Relaxed structures: Cu9Al4 with Ag on 18 of 36 Cu sites and Zn on 5 of 16 Al sites

The cell and atoms relaxed within their starting symmetry. The learned potential PET-MAD chose the sites of any additives.

The crystal (Ag18Al11Cu18Zn5), relaxed in r2SCAN:
52
Lattice="9.0483 -0.006 -0.007 -0.0059 9.1035 -0.033 -0.007 -0.0329 9.0955" pbc="T T T"
Cu 3.154 0.084 0.083
Cu 0.108 3.097 0.12
Ag 6.2 6.25 0.368
Cu 2.623 2.554 0.578
Al 0.902 0.821 0.81
Zn 8.117 8.087 0.949
Ag 4.487 4.305 1.176
Cu 7.53 1.559 1.56
Al 1.574 4.696 1.57
Cu 1.609 7.543 1.601
Al 4.826 1.673 1.677
Al 4.236 7.781 1.929
Al 7.548 4.134 1.974
Cu 2.616 0.581 2.558
Cu 0.545 2.551 2.55
Cu 2.997 3.006 3.001
Cu 5.978 5.995 2.984
Ag 8.706 6.466 3.032
Ag 6.507 8.726 3.012
Cu 0.114 0.114 3.096
Ag 3.284 5.671 3.291
Cu 5.507 3.469 3.474
Al 7.544 1.974 4.13
Al 1.936 7.825 4.166
Ag 4.474 1.177 4.307
Ag 1.052 4.334 4.327
Cu 4.556 7.631 4.513
Cu 7.47 4.557 4.553
Al 1.569 1.595 4.703
Al 6.969 7.094 5.072
Cu 5.177 5.261 5.261
Ag 3.281 3.302 5.678
Ag 8.982 9.01 5.729
Cu 5.979 2.983 5.993
Ag 2.836 6.115 6.112
Ag 0.157 6.161 6.119
Ag 6.196 0.365 6.24
Ag 3.157 8.92 6.41
Ag 8.716 3.041 6.458
Al 6.991 5.076 7.086
Zn 5.091 7.125 7.127
Cu 1.611 1.597 7.533
Cu 4.57 4.526 7.621
Cu 7.573 7.587 7.578
Al 4.24 1.931 7.775
Zn 1.942 4.172 7.837
Zn 1.115 7.996 7.996
Zn 8.118 0.956 8.071
Ag 6.512 3.016 8.715
Ag 3.156 6.413 8.917
Ag 8.986 5.736 8.988
Ag 5.796 9.047 9.036
